Relaxed crystal structures

SiOF2 (Ama2), relaxed in r2SCAN:
{"group": "Ama2", "cell": {"a": 5.324, "b": 8.404, "c": 4.757}, "sites": [["Si", "4b", 0.25, 0.092, 0], ["O", "4a", 0, 0, 0.0923], ["F", "4b", 0.25, 0.1183, 0.6728], ["F", "4b", 0.25, 0.2613, 0.1404]]}

SiTeI2 (Pna21), relaxed in r2SCAN:
{"group": "Pna2_1", "cell": {"a": 6.872, "b": 13.985, "c": 7.155}, "sites": [["Si", "4a", 0.3223, 0.3224, 0], ["Te", "4a", 0.1659, 0.1727, 0.8769], ["I", "4a", 0.2885, 0.3397, 0.3389], ["I", "4a", 0.1932, 0.469, 0.8537]]}

KSiON (Ima2), relaxed in r2SCAN:
{"group": "Ima2", "cell": {"a": 5.607, "b": 7.536, "c": 5.077}, "sites": [["K", "4b", 0.25, 0.1386, 0], ["Si", "4b", 0.25, 0.6154, 0.0108], ["O", "4b", 0.25, 0.7027, 0.3185], ["N", "4a", 0, 0, 0.4654]]}

NaSiON (Pna21), relaxed in r2SCAN:
{"group": "Pna2_1", "cell": {"a": 5.426, "b": 6.971, "c": 4.93}, "sites": [["Na", "4a", 0.0692, 0.1159, 0], ["Si", "4a", 0.053, 0.6364, 0.0273], ["N", "4a", 0.3528, 0.6838, 0.9732], ["O", "4a", 0.0214, 0.564, 0.3552]]}

SiOI2 (Pna21), relaxed in r2SCAN:
{"group": "Pna2_1", "cell": {"a": 7.845, "b": 15.056, "c": 4.98}, "sites": [["Si", "4a", 0.113, 0.9852, 0.296], ["O", "4a", 0.0494, 0.9942, -0.0121], ["I", "4a", 0.3358, 0.0935, 0.377], ["I", "4a", 0.2105, 0.8342, 0.3708]]}

SiSeBr2 (Pna21), relaxed in r2SCAN:
{"group": "Pna2_1", "cell": {"a": 6.274, "b": 12.876, "c": 6.619}, "sites": [["Si", "4a", 0.3212, 0.3225, 0], ["Se", "4a", 0.1624, 0.176, 0.8801], ["Br", "4a", 0.2937, 0.3377, 0.3304], ["Br", "4a", 0.1929, 0.4661, 0.8621]]}

SiSCl2 (Pna21), relaxed in SCAN:
{"group": "Pna2_1", "cell": {"a": 5.914, "b": 11.732, "c": 6.244}, "sites": [["Si", "4a", 0.3212, 0.3245, 0], ["S", "4a", 0.1591, 0.1754, 0.8829], ["Cl", "4a", 0.2985, 0.3368, 0.3229], ["Cl", "4a", 0.1919, 0.4693, 0.8703]]}

AlSiCN (Pna21), relaxed in r2SCAN:
{"group": "Pna2_1", "cell": {"a": 5.403, "b": 6.192, "c": 4.971}, "sites": [["Al", "4a", 0.0889, 0.1234, 0], ["Si", "4a", 0.075, 0.628, 0.0059], ["C", "4a", 0.103, 0.1363, 0.3988], ["N", "4a", 0.0679, 0.6128, 0.3727]]}
